Relaxed structures from a DFT study of an O vacancy in a stack of amorphous HfO2 between TiN(001) electrodes with 5.2 more O per nm²

They can include metastable forms and reference structures, such as a clean host or a free molecule. Learned potentials proposed many of the starting structures, and made any amorphous part.

A periodic cell (Hf53N65O117Ti65), relaxed in HSE06:
300
Lattice="10.79 0 0 0 10.79 0 0.7237 -0.3621 28.615" pbc="T T T"
Ti 1.747 1.556 0.005
Ti 3.45 3.974 0.021
Ti 0.954 5.597 -0.002
Ti 5.196 6.548 -0.003
N 2.132 10.226 0.021
Ti 4.366 10.676 0.043
N 3.899 1.939 0.136
Ti 10.106 3.144 0.08
N 9.685 5.244 0.075
N 3.006 6.117 0.083
N 7.216 6.91 0.114
Ti 2.495 8.186 0.06
N 8.871 9.394 0.111
N 6.351 0.299 0.216
N 10.461 1.09 0.208
N 7.989 2.769 0.249
N 1.375 3.567 0.188
N 5.558 4.446 0.197
N 0.54 7.747 0.167
N 4.761 8.607 0.164
N 2.606 8.181 2.136
Ti 6.413 0.348 2.245
N 8.427 0.684 2.184
Ti 10.427 1.042 2.241
N 1.782 1.506 2.165
Ti 3.953 1.923 2.221
N 5.944 2.349 2.173
Ti 7.944 2.773 2.241
N 10.089 3.178 2.189
N 3.452 4.013 2.156
Ti 5.526 4.371 2.219
N 7.615 4.847 2.177
Ti 9.697 5.293 2.246
N 0.962 5.663 2.163
Ti 2.996 6.115 2.22
N 5.116 6.52 2.168
Ti 7.228 6.89 2.245
N 9.253 7.323 2.16
Ti 0.493 7.785 2.207
Ti 4.714 8.622 2.216
N 6.79 8.998 2.17
Ti 8.9 9.385 2.231
N 0.109 9.827 2.208
Ti 2.105 10.221 2.208
N 4.274 10.655 2.158
Ti 1.416 3.566 2.261
N 6.348 0.272 4.331
Ti 8.443 0.679 4.343
N 10.496 1.098 4.327
Ti 1.758 1.549 4.292
N 3.859 1.936 4.311
Ti 5.943 2.34 4.341
N 8.015 2.754 4.334
Ti 10.106 3.135 4.302
N 1.37 3.598 4.329
Ti 3.43 4.015 4.28
N 5.53 4.423 4.313
Ti 7.618 4.854 4.311
N 9.664 5.253 4.313
Ti 0.931 5.623 4.282
N 3.033 6.075 4.292
Ti 5.139 6.528 4.312
N 7.189 6.918 4.293
Ti 9.217 7.353 4.337
N 0.534 7.747 4.315
Ti 2.659 8.149 4.285
N 4.685 8.58 4.297
Ti 6.724 8.977 4.309
N 8.834 9.415 4.317
N 2.201 10.239 4.292
Ti 4.259 10.634 4.274
Ti 0.129 9.871 4.357
Ti 6.345 0.317 6.435
Ti 10.472 1.111 6.412
Ti 3.892 1.905 6.419
Ti 7.98 2.752 6.426
N 10.093 3.176 6.429
Ti 1.407 3.581 6.389
N 3.445 3.993 6.442
Ti 5.503 4.325 6.386
N 7.599 4.831 6.448
Ti 9.71 5.249 6.398
N 0.951 5.66 6.439
Ti 2.973 6.071 6.366
N 5.104 6.489 6.408
Ti 7.21 6.894 6.352
Ti 0.534 7.758 6.415
N 2.615 8.167 6.438
Ti 4.668 8.65 6.362
Ti 8.832 9.416 6.413
Ti 2.193 10.253 6.391
N 4.272 10.65 6.417
N 8.421 0.688 6.474
N 1.784 1.525 6.45
N 5.935 2.33 6.485
N 9.25 7.339 6.468
N 6.749 8.988 6.454
N 10.911 9.835 6.483
N 9.649 5.268 8.424
N 2.992 6.052 8.392
N 7.185 6.9 8.423
N 6.331 0.271 8.527
N 10.521 1.111 8.492
N 3.849 1.936 8.455
N 7.99 2.759 8.468
N 1.389 3.603 8.506
N 5.563 4.378 8.489
Ti 5.144 6.464 8.453
N 0.551 7.776 8.497
N 4.645 8.573 8.466
N 8.802 9.402 8.498
N 2.211 10.245 8.454
Ti 7.645 4.855 8.631
Ti 9.168 7.395 8.607
Ti 2.682 8.131 8.57
Ti 10.979 9.891 8.62
Ti 0.949 5.627 8.685
Ti 6.652 8.922 8.743
Ti 8.43 0.654 8.79
Ti 1.776 1.562 8.776
Ti 5.956 2.326 8.768
Ti 10.087 3.161 8.818
Ti 3.413 3.989 8.785
Ti 4.232 -0.072 8.928
O 5.009 6.191 10.301
O 8.604 0.774 10.52
O 9.998 3.452 10.509
O 7.625 4.911 10.534
O 0.674 5.814 10.453
O 9.312 7.394 10.536
O 2.66 7.98 10.46
O 11.054 9.797 10.495
O 4.182 0.21 10.633
O 5.728 2.454 10.56
O 3.688 3.856 10.581
O 6.372 8.522 10.562
O 1.904 1.497 10.655
Hf 5.728 4.472 11.185
Hf 0.644 7.847 11.222
Hf 9.639 5.227 11.567
Hf 4.365 7.626 11.568
Hf 3.8 1.988 11.844
Hf 7.906 8.358 11.917
Hf 1.041 0.205 12.02
O 7.279 10.292 12.389
Hf 8.469 1.146 12.477
O 7.414 2.745 12.612
O 1.565 9.108 12.62
O 5.445 6.065 12.693
O 10.851 6.601 12.67
O 8.279 6.441 12.819
O 9.622 8.924 12.776
O 10.461 1.288 12.931
O 4.919 3.603 12.935
O 2.992 6.816 12.878
O 2.445 3.421 13.001
O 4.514 8.983 13.014
O 2.604 0.828 13.108
O 10.075 4.168 13.149
O 5.002 1.094 13.557
Hf 3.468 5.079 13.777
O 6.98 8.23 13.786
Hf 0.761 3.358 14.129
Hf 6.089 10.062 14.056
Hf 9.708 7.444 14.154
Hf 2.793 8.58 14.235
Hf 6.331 2.671 14.335
Hf 6.617 6.276 14.445
O 7.512 0.929 14.508
O 7.318 4.416 14.716
O 1.738 4.963 14.943
O 0.775 7.763 14.959
Hf 3.305 0.923 15.126
O 4.849 5.332 15.216
O 1.858 10.127 15.202
O 4.372 9.865 15.3
O 1.687 2.075 15.551
O 8.501 6.38 15.556
O 3.206 7.194 15.66
O 9.278 8.736 15.722
O 4.727 2.371 15.796
O 10.244 3.388 15.849
O 10.058 0.605 15.887
O 6.806 9.863 16.104
Hf 8.685 4.476 16.332
O 6.206 7.296 16.279
Hf 11.055 9.531 16.293
O 7.33 2.654 16.422
Hf 8.165 0.687 16.573
Hf 1.392 6.493 16.564
Hf 11.12 1.94 17.11
Hf 4.553 6.409 17.099
O 3.491 0.455 17.229
Hf 7.827 8.213 17.219
O 10.395 5.733 17.268
Hf 5.03 9.866 17.343
O 1.009 8.153 17.494
Hf 5.556 2.649 17.62
O 5.644 4.656 17.791
O 0.698 0.021 17.92
O 6.384 0.771 17.947
O 2.76 5.778 17.922
O 8.858 9.932 17.864
O 4.121 8.236 17.965
O 9.307 1.763 18.08
O 8.396 4.374 18.305
O 1.649 2.228 18.634
O 7.889 6.729 18.621
O 6.47 8.988 18.67
Hf 2.515 0.406 19.069
Hf 9.835 6.018 19.195
O 4.53 2.058 19.282
O 10.59 3.976 19.55
Hf 6.743 5.134 19.504
O 5.034 6.433 19.457
O 4.425 10.301 19.48
Hf 9.988 10.32 19.511
O 6.805 2.964 19.609
O 9.959 8.186 19.582
Hf 8.877 2.835 19.821
Hf 6.252 0.573 20.048
Hf 2.915 6.048 20.021
O 0.949 6.418 20.068
O 1.236 9.923 20.139
O 2.907 4.072 20.189
Hf 5.033 8.434 20.17
O 8.269 0.71 20.343
O 10.558 1.455 20.491
Hf 1.206 2.968 20.621
O 8.517 5.123 20.687
O 3.034 7.986 20.775
O 2.63 1.365 20.872
Hf 4.393 2.967 21.082
Hf 0.697 8.22 21.073
O 6.313 9.694 21.321
O 5.614 4.588 21.38
O 9.894 9.699 21.612
O 5.529 1.389 21.794
O 8.927 2.902 21.964
O 5.287 7.381 22.04
O 11.346 4.312 22.096
O 9.911 7.096 22.124
O 3.012 5.916 22.189
Hf 9.55 0.998 22.349
O 3.804 9.972 22.395
O 2.946 2.981 22.592
Hf 9.462 5 22.632
Hf 8.504 8.446 22.764
Hf 2.668 0.796 22.881
O 0.652 1.323 23.023
Hf 3.485 7.864 23.045
O 1.409 8.346 23.047
O 8.095 -0.283 23.081
Hf 5.862 5.662 23.14
O 7.709 6.339 23.132
Hf 5.72 -0.209 23.26
Hf 2.007 4.726 23.511
O 4.204 1.196 24.19
O 6.409 3.782 24.238
O 10.939 5.757 24.221
O 6.791 8.996 24.303
O 9.209 4.034 24.417
O 3.914 4.52 24.445
O 9.553 8.757 24.431
O 4.944 6.821 24.523
O 1.879 -0.047 24.6
O 6.742 1.005 24.64
O 9.407 1.306 24.569
O 2.427 6.694 24.647
O 4.237 9.205 24.626
O 1.163 3.341 24.841
Hf 11.314 7.697 24.833
Hf 4.864 2.844 25.157
Hf 11.388 1.449 25.285
Hf 7.91 2.724 25.311
Hf 8.266 10.362 25.285
Hf 5.647 8.281 25.943
Hf 10.504 4.639 25.997
Hf 3.685 5.811 26.12
Hf 3.012 9.956 26.127
O 1.237 8.885 26.366
O 6.242 2.612 26.604
O 10.19 6.716 26.569
O 10.154 -0.192 26.683
O 7.498 8.925 26.726
O 2.276 1.034 26.76
O 8.071 1.081 26.815
O 10.655 2.7 26.824
O 4.035 3.813 26.784
O 8.503 4.217 26.758
O 1.7 5.272 26.753
O 5.701 6.312 26.783
O 3.621 7.869 26.777
O 4.994 10.16 26.794
Ti 11.34 9.597 28.075
Ti 9.138 0.42 28.3
Ti 6.754 1.937 28.275
Ti 9.991 6.917 28.395
Ti 8.309 4.465 28.572
Ti 7.543 8.661 28.604
